Relaxed structures: VZr on amorphous Al2O3

The learned potential PET-MAD made the oxide and the electrode by melting and quenching. DFT then relaxed the atoms toward forces of 0.1 eV/Å.

A periodic stack of oxide and electrode (Al58O87V33Zr33), relaxed in r2SCAN:
211
Lattice="10.5 0 0 0 10.5 0 0 0 26.4205" pbc="T T T"
O 7.484 8.169 0.035
O 9.985 9.948 0.024
Al 9.819 3.15 0.439
O 1.773 5.792 0.642
O 6.792 5.394 0.66
Al 0.122 6.171 0.78
O 1.119 3.018 1.161
O 3.941 4.343 1.25
O 8.992 1.719 1.284
O 6.257 2.872 1.295
O 2.504 9.302 1.346
O 6.556 10.46 1.35
O 9.767 4.728 1.465
Al 4.784 10.13 1.463
Al 9.863 0.161 1.65
O 3.888 1.305 1.59
Al 7.276 1.5 1.688
Al 7.201 8.774 1.719
O 5.427 8.353 1.884
Al 4.633 2.852 2.037
Al 2.653 5.309 2.03
O 0.188 7.487 2.034
O 0.827 0.82 2.309
Al 6.982 5.656 2.386
O 8.813 9.427 2.432
Al 1.762 8.166 2.499
O 7.778 7.217 2.582
Al 2.509 0.217 2.77
O 2.999 6.933 2.783
Al 1.205 2.585 2.892
O 7.74 4.244 3.193
Al 9.483 4.455 3.225
Al 4.621 7.534 3.224
O 5.507 5.973 3.333
Al 9.347 7.718 3.26
O 4.157 10.019 3.254
O 7.218 1.535 3.415
O 1.979 4.371 3.403
O 2.546 1.773 3.74
O 5.12 3.257 3.72
O 1.578 9.37 3.785
O 10.262 3.005 3.946
O 9.651 5.968 4.006
Al 6.956 3.055 4.332
Al 5.104 4.792 4.596
Al 7.759 0.495 4.739
O 9.488 0.267 4.802
O 9.89 8.193 4.914
Al 4.756 9.881 4.924
O 4.551 8.096 4.951
Al 2.171 4.741 5.17
Al 0.434 9.673 5.179
O 6.434 10.062 5.184
O 3.729 5.591 5.316
Al 2.603 1.659 5.464
Al 9.914 1.933 5.475
O 6.497 4.312 5.532
O 7.99 2.154 5.606
Al 9.907 6.551 5.678
O 3.568 0.251 5.933
O 0.992 1.071 5.855
O 1.027 5.819 5.959
O 2.626 3.287 6.084
Al 4.377 6.982 6.289
O 8.589 6.069 6.728
O 1.281 9.137 6.685
O 5.746 6.248 7.029
Al 7.116 5.091 7.061
Al 2.633 10.188 7.485
Zr 8.205 2.115 7.83
O 3.497 7.222 7.786
V 0.451 1.558 7.951
Zr 1.593 6.362 7.981
Zr 2.591 3.171 8.332
Zr 0.165 9.11 8.561
Zr 4.771 5.534 8.842
Zr 9.141 6.276 8.906
V 5.72 1.936 8.971
V 10.2 3.663 9.206
Zr 6.969 9.634 9.34
V 4.426 0.613 9.488
V 1.843 0.602 9.807
Zr 3.404 8.392 9.773
Zr 7.269 3.982 10.023
V 1.446 4.946 10.339
Zr 9.368 1.121 10.402
V 6.548 6.687 10.798
V 0.893 7.179 10.81
V 8.756 8.068 10.942
Zr 3.942 2.892 10.997
V 1.021 2.868 11.072
V 0.633 9.167 11.294
Zr 3.825 5.807 11.565
V 5.718 8.891 11.602
V 3.351 0.076 11.751
Zr 6.287 1.227 11.772
Zr 9.47 5.153 12.031
V 8.454 9.799 12.206
Zr 0.82 0.625 12.899
Zr 6.236 4.419 13
V 7.574 7.137 13.129
Zr 2.631 8.023 13.126
V 1.798 5.167 13.332
V 5.333 7.312 13.266
Zr 8.751 2.302 13.423
Zr 10.166 7.989 13.732
V 4.405 10.379 13.714
Zr 3.459 2.614 13.907
V 0.635 3.554 13.944
Zr 6.953 9.695 14.394
V 6.209 1.977 14.542
V 4.045 5.546 14.687
V 8.249 4.678 14.87
V 2.382 9.913 15.217
V 1.363 1.697 15.426
V 0.131 5.718 15.367
V 6.427 6.175 15.485
Zr 9.495 0.201 15.723
Zr 4.691 8.448 15.838
V 5.464 3.948 15.864
V 2.331 6.916 15.871
V 9.943 3.435 16.264
Zr 8.58 7.632 16.441
V 0.663 8.539 16.375
V 7.465 2.294 16.462
Zr 4.293 1.156 16.589
Zr 2.386 4.067 16.649
V 1.239 1.008 17.268
Zr 6.875 10.113 17.412
Zr 7.873 4.923 17.72
Zr 4.585 5.954 17.68
Zr 2.826 9.151 18.017
V 8.677 1.854 18.056
Zr 0.64 6.339 18.158
Al 0.463 3.149 18.621
Zr 10.223 9.752 18.773
Zr 5.834 2.685 19.098
Al 2.847 1.571 19.27
O 6.186 4.718 19.269
Al 7.803 7.859 19.281
O 6.945 9.601 19.507
O 7.845 1.679 19.809
Al 2.618 4.433 19.896
O 3.575 8.451 19.911
Al 5.275 8.876 19.897
O 3.763 3.015 20.069
O 6.164 7.299 20.081
O 9.351 8.201 20.131
O 10.165 2.999 20.181
O 3.81 5.776 20.208
O 1.211 6.799 20.213
O 0.055 0.28 20.646
Al 5.546 5.738 20.553
Al 6.829 0.422 20.79
Al 9.374 1.583 21.04
O 5.694 1.787 21.046
O 9.435 5.43 21.001
Al 2.667 7.413 21.014
O 2.715 1.058 21.147
Al 10.152 6.974 21.13
O 5.478 9.784 21.43
O 1.706 4.319 21.614
Al 1.412 0.038 21.718
Al 10.332 4.083 21.688
Al 4.099 1.972 21.807
O 8.225 0.354 21.881
O 1.826 8.814 21.911
O 6.016 5.51 22.271
O 7.708 8.025 22.289
O 9.863 2.522 22.488
O 3.129 6.605 22.55
O 4.213 3.562 22.704
Al 2.884 4.843 22.819
O 10.478 7.171 22.919
Al 6.528 7.063 23.026
Al 8.211 9.502 23.001
Al 5.2 9.764 23.143
O 7.258 2.932 23.348
Al 5.873 4.009 23.284
O 0.797 10.478 23.41
O 4.338 0.835 23.454
Al 0.9 8.631 23.463
O 9.777 4.676 23.614
O 5.06 8.024 23.564
O 6.761 10.155 23.877
Al 9.181 3.042 24.074
Al 9.354 6.279 24.069
Al 7.177 1.34 24.195
O 9.445 9.033 24.187
Al 3.579 7.073 24.298
O 7.488 6.459 24.422
O 8.86 1.208 24.527
O 2.914 5.282 24.53
O 2.261 8.352 24.753
Al 10.479 0.583 24.926
O 5.576 4.346 25.01
Al 4.448 1.331 25.216
O 0.227 2.528 25.327
O 6.109 1.856 25.468
O 3.406 2.772 25.573
O 1.704 0.572 25.748
O 4.674 6.61 25.727
O 8.444 3.566 25.765
Al 3.972 4.701 25.816
O 9.859 6.884 25.755
Al 9.104 8.536 25.829
Al 6.472 6.71 25.931
Al 2.61 9.601 26.017
O 4.285 10.192 26.02
Al 1.822 2.288 26.134
Al 6.737 3.669 26.185

A periodic stack of oxide and electrode (Al58O87V33Zr33), relaxed in r2SCAN:
211
Lattice="10.5 0 0 0 10.5 0 0 0 27.0498" pbc="T T T"
O 6.31 3.316 0.291
Al 2.944 5.901 0.264
O 9.092 4.605 0.444
Al 0.578 0.53 0.515
O 3.646 4.147 0.545
O 6.357 5.795 0.537
O 4.191 1.285 0.672
Al 5.951 1.653 0.726
Al 2.984 2.568 0.851
Al 3.733 10.052 0.933
O 1.904 9.843 0.956
O 1.241 5.929 1.106
Al 7.401 4.49 1.159
Al 5.839 7.458 1.177
Al 1.242 7.861 1.212
O 9.908 8.037 1.318
O 4.123 6.74 1.498
Al 10.24 5.223 1.7
O 5.137 9.313 1.758
O 10.416 1.189 1.994
O 6.31 1.211 2.393
O 2.476 2.453 2.514
O 6.86 7.516 2.602
O 8.322 9.661 2.577
O 7.351 3.885 2.798
O 9.029 5.999 2.752
Al 6.532 9.947 2.812
O 0.298 4.049 2.857
O 1.971 7.817 2.909
Al 8.688 7.827 2.863
Al 0.779 2.37 3.094
Al 3.431 6.713 3.135
Al 9.494 0.364 3.399
O 2.777 5.166 3.634
Al 6.655 2.406 3.78
Al 3.206 3.469 3.827
O 8.237 1.448 4.08
Al 8.183 4.864 4.109
O 4.763 2.787 4.207
O 0.293 1.31 4.389
O 4.568 7.326 4.371
Al 6.462 7.489 4.369
O 6.287 9.326 4.448
O 10.352 9.335 4.368
Al 0.913 4.905 4.499
Al 1.227 8.223 4.484
O 8.367 7.677 4.625
O 1.713 3.279 4.861
O 6.81 5.801 4.969
O 9.684 4.733 5.065
O 1.088 6.604 5.247
O 7.371 3.436 5.256
O 2.431 8.982 5.516
O 6.179 1.242 5.659
Al 8.093 1.817 5.888
Al 0.958 1.94 5.945
Al 3.893 8.018 5.868
Al 4.69 2.173 6.003
Al 9.988 9.883 6.09
Al 6.405 9.97 6.13
O 8.348 0.035 6.299
O 3.019 1.48 6.321
Al 8.54 7.402 6.333
Al 6.512 4.643 6.353
O 9.729 2.479 6.569
O 4.944 3.809 6.644
O 4.685 9.424 6.583
O 0.834 0.294 6.718
Al 9.718 4.338 6.846
O 3.323 6.709 6.872
O 7.024 8.2 6.875
Al 2.57 10.237 6.872
O 1.014 4.589 7.061
Al 1.593 6.285 7.102
O 9.724 8.496 7.102
O 9.112 6.033 7.296
Zr 7.975 9.611 8.536
V 4.811 10.021 8.527
V 6.43 7.099 8.56
Zr 2.976 1.812 8.846
Zr 5.282 3.942 8.767
V 7.974 5.039 8.787
V 6.374 1.308 8.949
Zr 3.916 6.84 8.932
Zr 8.984 2.476 8.987
Zr 9.971 7.254 9.029
Zr 1.161 4.011 9.241
Zr 0.167 0.187 10.142
Zr 2.645 9.516 10.107
V 1.747 6.257 10.312
V 7.603 6.713 10.434
V 4.795 1.401 10.729
V 7.798 0.782 10.806
Zr 5.831 8.973 10.754
V 3.55 4.18 10.928
V 5.363 5.845 11.029
Zr 9.578 5.029 11.245
Zr 6.838 3.5 11.344
V 2.191 1.815 11.566
V 0.616 7.578 11.608
Zr 8.858 8.824 12.017
Zr 3.244 7.339 12.417
Zr 9.866 1.906 12.465
V 6.334 0.819 12.635
V 3.839 10.456 12.579
V 1.149 9.91 12.701
V 4.344 2.795 12.881
Zr 1.639 4.552 12.889
Zr 6.961 5.712 13.408
Zr 5.83 8.438 13.691
V 4.272 5.153 13.893
V 2.078 1.101 14.024
V 7.522 2.886 14.031
V 9.471 4.776 14.063
V 0.632 7.251 14.115
Zr 8.196 10.447 14.352
V 5.095 1.003 14.565
Zr 3.034 9.161 15.018
V 0.25 9.758 15.049
Zr 2.515 3.224 15.363
V 5.475 3.57 15.362
Zr 8.568 7.425 15.435
V 2.703 6.29 15.531
Zr 10.054 2.199 15.589
V 8.107 4.531 16.148
V 0.051 5.136 16.097
V 6.046 9.502 16.108
Zr 5.648 6.6 16.299
V 0.901 7.605 16.521
Zr 7.201 1.692 16.678
V 1.527 0.356 16.826
V 4.114 4.428 16.898
Zr 4.194 1.201 17.17
Zr 9.119 9.879 17.247
Zr 3.543 8.399 17.836
V 1.547 2.353 17.859
V 6.341 9.245 17.908
Zr 9.228 6.417 18.247
Zr 1.756 5.184 18.257
Zr 9.46 3.356 18.407
Zr 6.329 3.595 18.55
Al 0.245 0.504 19.366
Zr 7.227 0.777 19.666
O 0.41 2.309 19.827
O 3.593 8.494 19.928
O 9.089 10.339 20.049
O 5.952 2.314 20.284
O 2.199 5.205 20.292
O 6.876 7.188 20.255
Al 5.199 7.89 20.504
O 0.854 9.795 20.539
Al 6.308 5.468 20.606
Al 0.637 6.121 20.738
O 9.699 7.333 20.888
Al 2.275 8.936 20.944
O 4.698 6.133 21.068
Al 9.787 9.172 21.301
Al 0.613 3.084 21.474
Al 3.467 4.76 21.477
Al 8.052 7.147 21.547
O 1.73 7.407 21.629
O 2.35 3.101 21.842
O 7.188 0.79 21.927
O 5.513 9.025 21.878
Al 5.868 2.243 22.07
O 0.215 4.837 22.075
O 7.315 5.724 22.296
O 8.219 8.701 22.296
O 10.032 2.105 22.448
O 2.742 9.921 22.364
O 4.684 3.664 22.502
O 4.626 1.114 22.891
Al 8.456 1.672 22.934
Al 7.039 9.799 22.936
O 0.007 9.439 22.975
Al 3.341 2.339 23.087
O 7.263 2.985 23.051
O 3.084 5.482 23.13
Al 4.408 9.717 23.062
Al 2.374 7.037 23.199
Al 1.409 10.391 23.44
Al 7.296 4.628 23.679
Al 0.048 5.197 23.786
O 1.867 1.47 23.956
O 0.779 6.813 24.044
O 3.489 8.168 23.995
O 8.22 0.354 24.137
Al 4.217 4.729 24.252
O 5.849 9.591 24.264
Al 10.491 8.389 24.44
O 8.883 4.941 24.469
O 3.36 3.225 24.726
O 5.937 4.656 24.835
O 1.394 9.448 25.008
O 0.638 4.084 25.122
Al 1.744 2.692 25.217
O 9.241 8.01 25.498
Al 2.862 8.612 25.577
Al 8.39 0.833 25.812
O 9.024 2.384 25.812
O 3.963 5.722 25.811
Al 9.472 3.989 25.868
Al 5.967 9.572 25.998
O 4.212 9.447 26.361
O 6.739 0.606 26.556
Al 5.287 4.704 26.611
O 2.253 7.547 26.791
O 9.548 10.361 26.804
O 1.593 1.964 26.861
O 6.962 8.456 27.011
Al 8.844 8.662 27.021

A periodic stack of oxide and electrode (Al58O87V33Zr33), relaxed in r2SCAN:
211
Lattice="10.5 0 0 0 10.5 0 0 0 27.4469" pbc="T T T"
O 7.342 3.573 0.123
O 0.021 6.805 0.115
Al 5.633 3.716 0.205
Al 6.152 8.123 0.167
O 6.127 9.839 0.312
O 0.71 1.215 0.637
O 7.892 7.726 0.631
Al 2.892 4.852 0.89
Al 6.016 0.872 1.005
Al 0.981 2.965 1.016
O 4.72 7.543 0.974
O 0.588 9.056 1.153
Al 8.223 3.11 1.538
O 7.619 1.351 1.803
O 2.696 3.257 1.813
O 9.968 3.469 1.819
O 5.327 3.982 1.933
O 2.028 6.066 1.887
Al 0.636 7.31 1.851
Al 0.897 0.064 2.023
O 4.917 1.115 2.44
Al 8.037 7.36 2.365
O 9.562 6.478 2.642
Al 4.929 7.242 2.647
O 2.418 0.145 2.723
Al 4.239 2.775 2.654
O 6.552 6.481 2.729
Al 8.327 0.258 3.019
O 7.854 4.085 2.981
O 10.084 0.441 3.142
O 7.954 8.978 3.218
Al 3.978 10.321 3.23
Al 6.213 4.719 3.4
Al 9.593 4.737 3.394
O 4.892 8.795 3.487
O 1.301 7.67 3.634
O 3.99 6.144 3.667
Al 2.145 6 3.757
O 0.894 4.602 3.889
O 4.848 3.369 4.203
O 8.152 0.615 4.786
Al 10.157 0.639 4.983
O 6.15 5.483 5.046
Al 0.861 8.661 5.037
O 3.968 10.443 5.007
Al 8.012 9.057 5.07
O 8.948 4.843 5.176
O 10.483 2.374 5.286
Al 1.417 3.553 5.291
Al 4.933 8.992 5.301
O 9.738 9.319 5.338
O 1.318 10.392 5.357
O 2.574 5.475 5.527
Al 4.402 5.873 5.567
O 2.782 2.406 5.689
Al 4.52 2.93 5.867
Al 7.646 5.813 5.947
O 8.043 7.509 5.926
O 6.482 9.585 5.863
Al 2.735 0.628 6.047
O 4.34 7.596 6.149
Al 7.198 0.973 6.427
Al 9.49 3.562 6.368
O 0.916 7.556 6.362
O 5.507 1.669 6.544
O 8.088 2.522 6.688
O 0.686 4.313 6.703
O 4.596 4.411 6.867
Al 1.462 5.993 6.989
Zr 9.615 8.028 7.53
O 3.231 0.009 7.624
O 7.088 5.435 7.589
V 6.768 8.886 7.907
Al 5.923 4.19 8.231
Zr 3.79 8.347 8.41
Zr 5.205 0.859 8.662
V 0.234 4.262 8.725
Zr 8.457 2.372 8.819
V 8.842 5.62 8.789
Zr 3.276 4.982 9.035
V 6.362 6.699 9.039
V 7.909 10.203 9.183
V 2.409 0.503 9.344
V 0.807 6.471 9.589
V 8.489 7.851 10.005
V 0.684 2.334 10.27
V 5.842 8.76 10.318
V 6.42 3.168 10.427
Zr 0.284 9.536 10.413
V 5.081 5.61 10.73
Zr 3.672 2.663 10.878
V 3.902 10.198 11.003
Zr 9.079 4.381 11.079
V 1.579 4.764 11.2
Zr 2.925 7.528 11.249
V 6.192 0.74 11.329
V 1.678 1.004 11.813
V 8.049 9.256 11.878
Zr 8.754 1.618 11.989
Zr 7.098 6.523 12.176
Zr 10.379 7.046 12.192
V 3.604 5.183 12.75
Zr 6.213 3.524 12.935
Zr 5.334 8.702 13.128
Zr 0.835 3.18 13.337
Zr 4.204 1.301 13.59
Zr 10.159 10.265 13.568
Zr 2.351 9.365 13.785
Zr 8.774 4.881 14.217
V 1.215 5.772 14.329
V 8.93 7.873 14.252
Zr 7.169 0.201 14.422
V 5.861 5.364 14.688
Zr 3.252 3.86 15.136
Zr 3.711 7 15.057
V 9.054 2.175 15.461
V 0.864 7.924 15.537
V 4.715 9.765 15.547
V 6.248 2.897 15.592
Zr 1.429 1.272 15.749
Zr 6.897 7.769 15.982
V 0.29 4.035 16.159
V 4.327 1.444 16.503
V 9.774 6.627 16.463
Zr 9.463 9.633 16.729
V 7.306 1.271 16.902
V 5.02 4.728 16.895
V 2.053 6.181 17.087
Zr 7.875 4.57 17.212
Zr 2.64 9.264 17.237
Zr 9.83 2.162 18.123
Zr 4.712 7.077 18.094
Zr 2.561 3.74 18.206
Zr 5.913 9.837 18.182
V 10.402 5.338 18.45
V 0.729 7.584 18.462
Zr 5.874 2.645 18.618
Zr 8.395 7.461 18.801
Al 8.481 3.948 19.912
O 4.279 7.128 20.241
O 9.406 2.432 20.275
O 2.32 4.433 20.303
Al 2.724 6.193 20.298
O 1.445 7.477 20.37
O 5.907 9.612 20.369
O 6.086 2.01 20.702
O 1.353 1.811 21.145
Al 9.505 6.153 21.069
O 8.751 7.809 21.107
Al 4.62 8.635 21.095
O 3.123 9.703 21.177
Al 6.651 0.44 21.284
O 0.226 10.011 21.348
Al 10.109 1.315 21.44
Al 1.554 8.864 21.374
O 8.222 4.898 21.456
O 8.371 0.305 21.606
Al 2.21 3.299 21.601
O 3.695 2.272 21.661
Al 2.709 0.814 21.774
Al 9.19 9.285 21.923
Al 5.315 2.892 22.072
O 5.41 4.661 22.093
O 2.909 6.081 22.284
O 10.342 6.102 22.667
Al 7.156 4.652 22.834
O 4.904 8.032 22.764
O 5.828 0.171 22.87
O 7.079 2.79 22.949
Al 4.687 6.127 22.943
O 1.46 8.309 23.071
O 10.139 2.001 23.169
Al 1.494 6.545 23.233
O 2.033 0.435 23.385
O 2.029 3.425 23.397
O 6.576 6.129 23.645
O 9.554 9.44 23.693
Al 8.604 2.512 23.837
O 4.903 2.73 23.939
Al 0.838 9.683 24.137
Al 6.042 1.379 24.188
Al 1.32 1.874 24.242
O 8.665 4.28 24.165
Al 5.245 9.263 24.151
Al 9.685 5.685 24.285
Al 3.486 3.613 24.482
O 4.036 5.361 24.567
O 6.991 8.887 24.715
O 7.788 1.167 24.779
O 0.876 5.844 24.856
Al 7.117 7.122 24.936
Al 8.435 9.992 24.98
O 4.959 0.311 25.153
O 0.455 0.723 25.299
O 4.208 8.209 25.289
O 8.822 6.867 25.361
O 2.765 2.318 25.517
O 1.19 8.83 25.682
Al 4.348 6.349 26.081
Al 3.825 1.069 26.287
O 6.087 6.83 26.316
Al 2.83 8.607 26.297
O 9.301 9.535 26.476
Al 1.175 5.943 26.58
O 2.701 6.819 26.732
Al 0.656 10.271 26.809
Al 9.244 7.813 26.907
O 2.797 10.272 26.928
O 4.298 4.812 27.171
O 1.45 4.342 27.329
O 5.049 1.991 27.359

A periodic stack of oxide and electrode (Al58O87V33Zr33), relaxed in r2SCAN:
211
Lattice="10.5 0 0 0 10.5 0 0 0 27.2372" pbc="T T T"
O 4.41 3.102 0.142
O 7.637 10.065 0.131
Al 3.544 1.546 0.161
O 5.498 7.891 0.342
Al 9.187 5.647 0.451
O 4.828 0.232 0.573
O 8.663 3.888 0.586
Al 2.004 6.143 0.566
Al 9.474 9.934 0.648
Al 4.068 8.983 0.746
O 9.674 1.137 0.835
Al 5.941 3.633 0.805
Al 6.473 0.481 1.074
O 0.298 5.671 1.149
O 8.002 6.65 1.079
O 0.927 9.711 1.052
O 6.881 2.198 1.322
O 2.839 7.558 1.309
Al 1.042 1.301 1.475
Al 6.394 6.822 1.533
Al 8.878 2.47 1.658
O 5.547 5.19 1.716
O 2.869 1.63 1.964
O 0.282 2.886 2.115
O 2.453 5.065 2.12
O 9.31 9.004 2.142
Al 0.786 4.558 2.502
O 3.952 9.35 2.556
Al 4.064 5.237 2.81
O 6.747 10.329 2.796
Al 0.411 9.407 2.879
Al 3.021 7.922 2.99
O 6.701 7.67 3.119
O 0.574 0.61 3.181
Al 7.925 8.956 3.201
O 8.563 2.067 3.377
Al 3.443 2.287 3.487
O 4.246 6.833 3.57
Al 5.093 10.091 3.623
O 4.297 3.845 3.82
O 4.965 1.309 3.878
Al 0.096 2.259 3.931
O 10.245 4.38 3.925
O 1.496 8.276 3.856
Al 6.922 1.672 4.109
O 1.91 2.75 4.346
O 8.979 9.239 4.586
Al 5.749 7.383 4.653
O 2.029 5.665 4.953
O 5.201 9.075 5.034
O 6.539 3.089 5.071
O 5.617 5.794 5.418
Al 1.37 7.192 5.417
O 7.358 0.616 5.5
Al 5.1 4.101 5.509
Al 9.916 5.123 5.478
Al 9.09 0.229 5.626
O 10.189 1.602 5.565
Al 2.084 4.045 5.612
O 10.122 6.896 5.567
O 7.278 7.566 5.833
O 8.293 4.93 6.07
Al 8.939 8.12 6.188
O 3.624 3.607 6.387
Al 7.519 3.405 6.505
O 0.479 4.069 6.467
Al 6.914 5.984 6.736
O 9.765 9.625 6.834
O 1.896 7.591 7.037
Zr 5.927 10.17 6.959
Al 10.497 2.468 7.179
O 6.139 4.202 7.266
O 8.641 2.468 7.399
O 1.674 2.085 7.773
Zr 3.691 2.221 8.112
Zr 3.842 7.588 8.068
V 6.753 8.124 8.226
Al 1.031 7.186 8.689
Zr 9.633 9.551 8.882
Zr 5.954 4.956 9.286
V 4.582 9.914 9.31
V 8.184 7.188 9.441
Zr 8.482 1.918 9.457
Zr 1.082 2.029 9.841
Zr 9.788 4.673 10.028
V 7.039 9.899 9.984
V 3.089 5.998 10.214
V 5.628 1.656 10.358
V 2.705 8.709 10.423
V 5.387 7.467 10.537
V 4.049 3.36 10.756
V 3.26 0.922 10.857
Zr 0.119 7.281 11.406
V 7.125 3.453 11.503
V 7.621 5.936 11.511
Zr 10.067 0.053 11.684
V 7.734 8.499 11.771
V 7.387 0.885 12.04
V 4.997 5.132 11.987
Zr 4.891 9.658 12.129
V 9.702 2.756 12.161
Zr 1.849 4.498 12.275
V 3.245 7.105 12.387
V 9.485 4.924 12.904
V 1.976 9.212 12.855
Zr 1.901 1.598 13.089
Zr 5.037 2.317 13.248
V 5.866 7.121 13.209
V 9.761 9.08 13.627
V 8.488 7.147 13.829
V 8.088 2.034 14.064
Zr 7.066 4.629 14.136
Zr 1.072 6.843 14.336
V 3.911 0.112 14.509
Zr 6.91 9.634 14.504
V 10.167 1.032 14.559
V 0.043 3.433 14.618
V 3.945 8.124 14.745
Zr 3.991 5.228 14.918
V 6.252 7.078 15.642
Zr 3.025 2.32 15.839
Zr 1.613 9.898 15.806
Zr 6 1.545 16.249
V 8.534 2.894 16.239
Zr 9.603 8.228 16.263
V 8.771 0.47 16.433
Zr 1.23 4.937 16.522
V 4.508 9.536 16.521
V 6.074 4.318 16.582
Zr 8.616 5.566 16.813
Zr 2.357 7.583 17.232
Zr 0.409 2.249 17.378
Zr 7.008 9.128 17.644
Zr 5.242 6.366 18.016
Zr 3.705 3.899 18.3
Zr 2.755 0.624 18.539
Zr 10.35 9.892 18.472
V 7.941 1.106 18.587
O 8.773 5.405 19.016
Zr 5.387 1.239 19.106
Zr 7.149 3.9 19.076
Al 10.399 4.468 19.088
Al 9.564 7.077 19.485
O 0.485 5.892 20.012
O 0.172 2.967 20.168
O 0.014 8.638 20.157
O 8.975 0.497 20.285
O 2.772 4.157 20.313
O 2.111 1.035 20.614
O 8.301 7.819 20.671
Al 9.095 2.307 20.814
Al 4.604 4.997 20.82
O 6.229 6.024 20.817
Al 1.9 2.76 21.092
O 8.064 3.794 21.137
Al 1.78 5.535 21.193
Al 8.875 9.47 21.284
Al 3.537 0.165 21.413
O 2.699 9.003 21.5
Al 1.002 8.622 21.587
O 3.464 6.15 21.659
Al 6.876 7.554 21.765
Al 7.019 4.893 21.991
O 5.491 4.003 22.219
O 1.129 6.973 22.196
O 1.202 4.054 22.304
O 7.413 9.417 22.349
Al 3.622 7.757 22.448
O 5.317 8.203 22.358
O 3.182 2.543 22.5
O 10.296 9.566 22.496
O 9.326 2.055 22.623
O 7.463 6.274 23.042
Al 5.833 9.883 23.105
O 4.098 10.466 23.14
Al 4.862 2.606 23.184
O 6.316 1.412 23.458
Al 10.118 3.381 23.608
Al 2.434 3.755 23.716
O 9.754 5.113 23.674
Al 0.564 6.284 23.69
Al 8.069 1.488 23.818
O 2.045 5.483 24.247
O 9.97 7.606 24.233
O 3.123 8.069 24.157
Al 10.143 9.428 24.268
O 1.091 2.702 24.469
O 4.083 3.607 24.534
Al 8.564 6.486 24.463
O 8.606 10.429 24.566
O 8.605 2.866 24.847
O 5.525 9.321 24.944
Al 3.725 9.812 24.863
O 1.1 10.142 25.059
O 4.793 6.302 25.313
Al 2.937 6.624 25.318
Al 1.706 1.317 25.393
O 7.48 7.712 25.372
O 3.452 1.022 25.487
Al 5.747 7.695 25.729
Al 8.032 9.309 25.836
O 8.834 5.512 25.95
Al 4.522 4.495 26.004
Al 8.071 3.938 26.107
O 1.474 7.211 26.334
O 6.359 4.211 26.391
O 9.775 9.056 26.377
O 3.116 9.2 26.516
Al 1.292 8.966 26.609
O 3.072 5.321 26.675
O 1.702 1.64 27.095
